Relaxed structures: Fd-3m NdPt2(100) on I-42m Cu2ZnGeS4(001)

1 cell of NdPt2(100) on 1 of Cu2ZnGeS4(001), with [01-1] along [100]; the film is strained by −3.9% and −3.9% in the plane and +5.0% along its normal. The learned potential PET-MAD placed the film on the substrate, for up to three pairs of terminations. DFT then relaxed up to 6 Å on each side of the interface, with the rest of the substrate held and the rest of the film rigid, and the same atoms of each slab alone.

The slab of I-42m Cu2ZnGeS4(001) alone (10 Cu, 5 Ge, 20 S and 5 Zn atoms), relaxed in r2SCAN+rVV10:
40
Lattice="5.2623 0 0 0 5.2623 0 0 0 38.4" pbc="T T F"
Cu 2.623 0.004 6.978
S 1.218 1.538 7.236
S 4.032 3.737 7.235
Zn 5.259 0.003 8.568
Ge 2.628 2.635 8.613
S 3.899 1.348 9.966
S 1.359 3.926 9.966
Cu 0.004 2.632 11.243
Cu 2.632 0.003 11.27
S 1.276 1.276 12.563
S 3.986 3.986 12.563
Ge 0 0 13.909
Zn 2.631 2.631 13.909
S 3.986 1.276 15.254
S 1.276 3.986 15.254
Cu 2.631 0 16.554
Cu 0 2.631 16.554
S 1.355 1.355 17.853
S 3.907 3.907 17.853
Zn 0 0 19.199
Ge 2.631 2.631 19.199
S 3.907 1.355 20.544
S 1.355 3.907 20.544
Cu 2.631 0 21.844
Cu 0 2.631 21.844
S 1.276 1.276 23.143
S 3.986 3.986 23.143
Ge 0 0 24.489
Zn 2.631 2.631 24.489
S 3.986 1.276 25.834
S 1.276 3.986 25.834
Cu 0.003 2.629 27.144
Cu 2.634 5.26 27.126
S 1.362 1.34 28.431
S 3.904 3.917 28.43
Ge 2.634 2.628 29.781
Zn 0.002 5.259 29.824
S 4.042 1.53 31.17
S 1.225 3.725 31.17
Cu 2.633 5.259 31.436

The strained slab of Fd-3m NdPt2(100) alone (6 Nd and 12 Pt atoms), relaxed in r2SCAN+rVV10:
18
Lattice="5.2623 0 0 0 5.2623 0 0 0 25.6" pbc="T T F"
Nd 0.238 1.829 7.508
Pt 1.582 4.405 8.427
Pt 4.132 4.433 8.463
Nd 2.874 1.832 9.527
Pt 0.254 0.615 10.316
Pt 0.245 3.238 10.515
Nd 2.881 4.461 11.49
Pt 1.566 1.802 12.453
Pt 4.209 1.802 12.465
Nd 0.249 4.445 13.489
Pt 2.881 0.5 14.438
Pt 2.877 3.122 14.446
Nd 0.248 1.817 15.674
Pt 1.584 4.447 16.461
Pt 4.184 4.445 16.451
Nd 2.872 1.821 18.284
Pt 0.248 0.532 18.426
Pt 0.244 3.121 18.436

The interface (10 Cu, 5 Ge, 6 Nd, 12 Pt, 20 S and 5 Zn atoms), relaxed in r2SCAN+rVV10:
58
Lattice="5.2623 0 0 0 5.2623 0 0 0 51.2" pbc="T T F"
Cu 2.623 0.004 6.632
S 1.218 1.538 6.89
S 4.032 3.737 6.889
Zn 5.259 0.003 8.222
Ge 2.628 2.635 8.267
S 3.899 1.348 9.62
S 1.359 3.926 9.62
Cu 2.632 0.003 10.923
Cu 0.004 2.632 10.897
S 1.276 1.276 12.217
S 3.986 3.986 12.217
Ge 0 0 13.562
Zn 2.631 2.631 13.562
S 3.986 1.276 14.908
S 1.276 3.986 14.908
Cu 2.631 0 16.207
Cu 0 2.631 16.207
S 1.355 1.355 17.507
S 3.907 3.907 17.507
Zn 0 0 18.852
Ge 2.631 2.631 18.852
S 3.907 1.355 20.198
S 1.355 3.907 20.198
Cu 2.631 0 21.497
Cu 0 2.631 21.497
S 1.276 1.276 22.797
S 3.986 3.986 22.797
Ge 0 0 24.142
Zn 2.631 2.631 24.142
S 3.986 1.276 25.488
S 1.276 3.986 25.488
Cu 5.262 2.634 26.792
Cu 2.632 5.257 26.784
S 1.341 1.334 28.086
S 3.91 3.914 28.095
Ge 2.629 2.612 29.43
Zn 5.237 0.02 29.473
S 3.86 1.354 30.839
S 1.314 3.864 30.777
Cu 2.536 1.478 32.755
Pt 2.466 4.184 32.836
Nd 5.104 2.854 33.077
Pt 1.127 0.497 34.647
Pt 3.771 0.258 34.714
Nd 2.46 2.964 35.559
Pt 5.029 1.737 36.617
Pt 5.186 4.362 36.694
Nd 2.477 0.368 37.663
Pt 1.166 2.992 38.64
Pt 3.799 2.993 38.644
Nd 5.112 0.373 39.708
Pt 2.48 1.716 40.71
Pt 2.481 4.339 40.677
Nd 5.115 2.989 41.825
Pt 1.167 0.417 42.739
Pt 3.802 0.421 42.729
Nd 2.482 2.681 44.213
Pt 5.104 4.033 44.445

The strained slab of Fd-3m NdPt2(100) alone (6 Nd and 12 Pt atoms), relaxed in r2SCAN+rVV10:
18
Lattice="5.2623 0 0 0 5.2623 0 0 0 25.6" pbc="T T F"
Pt 2.458 3.948 7.172
Nd 5.09 2.778 7.522
Pt 1.163 0.382 8.804
Pt 3.757 0.382 8.801
Nd 2.46 2.944 9.797
Pt 5.09 1.724 10.73
Pt 5.09 4.359 10.841
Nd 2.46 0.347 11.846
Pt 1.145 2.963 12.787
Pt 3.778 2.964 12.791
Nd 5.091 0.345 13.855
Pt 2.46 4.311 14.824
Pt 2.459 1.688 14.857
Nd 5.094 2.96 15.971
Pt 1.146 0.389 16.886
Pt 3.781 0.392 16.876
Nd 2.462 2.652 18.359
Pt 5.083 4.004 18.591

The interface (10 Cu, 5 Ge, 6 Nd, 12 Pt, 20 S and 5 Zn atoms), relaxed in r2SCAN+rVV10:
58
Lattice="5.2623 0 0 0 5.2623 0 0 0 51.84" pbc="T T F"
Cu 2.623 0.004 6.755
S 1.218 1.538 7.013
S 4.032 3.737 7.013
Zn 5.259 0.003 8.346
Ge 2.628 2.635 8.39
S 3.899 1.348 9.743
S 1.359 3.926 9.743
Cu 2.632 0.003 11.047
Cu 0.004 2.632 11.02
S 1.276 1.276 12.34
S 3.986 3.986 12.34
Ge 0 0 13.686
Zn 2.631 2.631 13.686
S 3.986 1.276 15.031
S 1.276 3.986 15.031
Cu 2.631 0 16.331
Cu 0 2.631 16.331
S 1.355 1.355 17.63
S 3.907 3.907 17.63
Zn 0 0 18.976
Ge 2.631 2.631 18.976
S 3.907 1.355 20.321
S 1.355 3.907 20.321
Cu 2.631 0 21.621
Cu 0 2.631 21.621
S 1.276 1.276 22.921
S 3.986 3.986 22.921
Ge 0 0 24.266
Zn 2.631 2.631 24.266
S 3.986 1.276 25.612
S 1.276 3.986 25.612
Cu 0.002 2.63 26.926
Cu 2.633 5.26 26.894
S 1.332 1.301 28.209
S 3.929 3.953 28.21
Ge 2.631 2.626 29.482
Zn 0 5.258 29.672
S 3.947 1.516 30.935
S 1.312 3.732 30.933
Cu 2.627 5.257 31.828
Nd 2.618 2.622 33.559
Pt 1.289 0.032 33.964
Pt 3.955 5.207 33.968
Pt 5.249 1.312 35.931
Pt 0.001 3.915 35.923
Nd 2.624 5.247 36.609
Pt 1.308 2.621 37.904
Pt 3.944 2.615 37.905
Nd 5.256 5.247 38.829
Pt 2.626 1.295 39.861
Pt 2.624 3.928 39.869
Nd 5.255 2.616 40.879
Pt 1.311 5.245 41.943
Pt 3.934 5.247 41.942
Nd 2.621 2.609 42.943
Pt 0.002 1.318 43.982
Pt 5.251 3.896 43.961
Nd 2.624 5.237 45.01

The strained slab of Fd-3m NdPt2(100) alone (6 Nd and 12 Pt atoms), relaxed in r2SCAN+rVV10:
18
Lattice="5.2623 0 0 0 5.2623 0 0 0 25.6" pbc="T T F"
Pt 1.327 5.239 7.357
Pt 3.929 5.239 7.356
Nd 2.627 2.607 7.779
Pt 5.258 1.291 9.286
Pt 5.259 3.92 9.282
Nd 2.63 5.238 10.148
Pt 1.312 2.607 11.248
Pt 3.958 2.609 11.26
Nd 5.261 5.238 12.262
Pt 2.629 1.286 13.232
Pt 2.627 3.919 13.239
Nd 5.258 2.607 14.249
Pt 1.314 5.236 15.313
Pt 3.937 5.238 15.312
Nd 2.624 2.6 16.313
Pt 5.253 3.887 17.332
Pt 0.005 1.309 17.352
Nd 2.627 5.228 18.381
